Relaxed structures: P63/mmc Zn(0001) on Fm-3m ZrN(100)

5 cells of Zn(0001) on 3 of ZrN(100), with [1-100] along [001]; the film is strained by +4.6% and +0.6% in the plane and −5.7% along its normal. The learned potential PET-MAD placed the film on the substrate, for up to three pairs of terminations. DFT then relaxed up to 6 Å on each side of the interface, with the rest of the substrate held and the rest of the film rigid, and the same atoms of each slab alone.

The interface (N18Zn25Zr18), relaxed in r2SCAN+rVV10:
61
Lattice="3.2387 3.2387 0 -6.4773 3.2387 0 0 0 38.4" pbc="T T F"
N -6.473 3.24 7.553
N -3.234 3.24 7.553
N 0.004 3.24 7.553
Zr -1.618 1.62 7.756
Zr -4.856 4.858 7.756
Zr -1.618 4.858 7.756
N -1.617 1.619 9.908
Zr -3.239 3.237 9.941
Zr 0 3.237 9.941
Zr 3.238 3.238 9.941
N -4.856 4.857 9.908
N -1.617 4.857 9.908
N 0 0 12.218
Zr -1.619 1.619 12.218
Zr 1.619 1.619 12.218
N -3.239 3.239 12.218
N 0 3.239 12.218
Zr -1.619 4.858 12.218
Zr 0 0 14.508
N -1.619 1.619 14.508
N 1.619 1.619 14.508
Zr -3.239 3.239 14.508
Zr 0 3.239 14.508
N -1.619 4.858 14.508
Zr -1.617 1.613 16.789
Zr -4.86 4.853 16.787
Zr -1.621 4.855 16.789
N -3.238 3.234 16.869
N -0.001 3.234 16.864
N -3.24 6.472 16.886
N -1.611 1.599 19.016
N -4.863 4.851 18.996
N -1.629 4.86 19.021
Zr 0.02 3.216 19.135
Zr -3.258 3.253 19.147
Zr -3.245 6.464 19.172
Zn -1.802 1.815 21.325
Zn -1.403 4.653 21.345
Zn 0.639 2.652 22
Zn -3.822 3.87 21.996
Zn -6.444 3.255 22.097
Zn -0.428 1.631 24.21
Zn 2.197 2.23 24.236
Zn -4.877 2.847 24.229
Zn -2.297 3.525 24.166
Zn 0.25 4.21 24.161
Zn 0.053 0.06 26.449
Zn -1.89 2.003 26.449
Zn 0.701 2.651 26.449
Zn -3.833 3.946 26.449
Zn -1.242 4.594 26.449
Zn -0.375 1.578 28.658
Zn 2.216 2.225 28.658
Zn -4.909 2.873 28.658
Zn -2.318 3.521 28.658
Zn 0.273 4.169 28.658
Zn 0.051 0.066 30.955
Zn -1.893 2.009 30.955
Zn 0.699 2.656 30.955
Zn -3.836 3.952 30.955
Zn -1.245 4.6 30.955

The strained slab of P63/mmc Zn(0001) alone (Zn25), relaxed in r2SCAN+rVV10:
25
Lattice="3.2387 3.2387 0 -6.4773 3.2387 0 0 0 22.4" pbc="T T F"
Zn -1.89 1.971 6.598
Zn 0.701 2.618 6.598
Zn -6.424 3.266 6.598
Zn -3.833 3.914 6.598
Zn -1.242 4.562 6.598
Zn -0.382 1.557 8.959
Zn -4.916 2.852 8.959
Zn -2.325 3.5 8.959
Zn 0.266 4.148 8.959
Zn -4.269 5.443 8.959
Zn -1.893 1.97 11.2
Zn 0.698 2.618 11.2
Zn -6.427 3.266 11.2
Zn -3.836 3.913 11.2
Zn -1.245 4.561 11.2
Zn -0.377 1.545 13.409
Zn -4.912 2.841 13.409
Zn -2.321 3.488 13.409
Zn 0.27 4.136 13.409
Zn -4.264 5.431 13.409
Zn -1.895 1.976 15.706
Zn 0.696 2.624 15.706
Zn -6.429 3.272 15.706
Zn -3.838 3.919 15.706
Zn -1.247 4.567 15.706
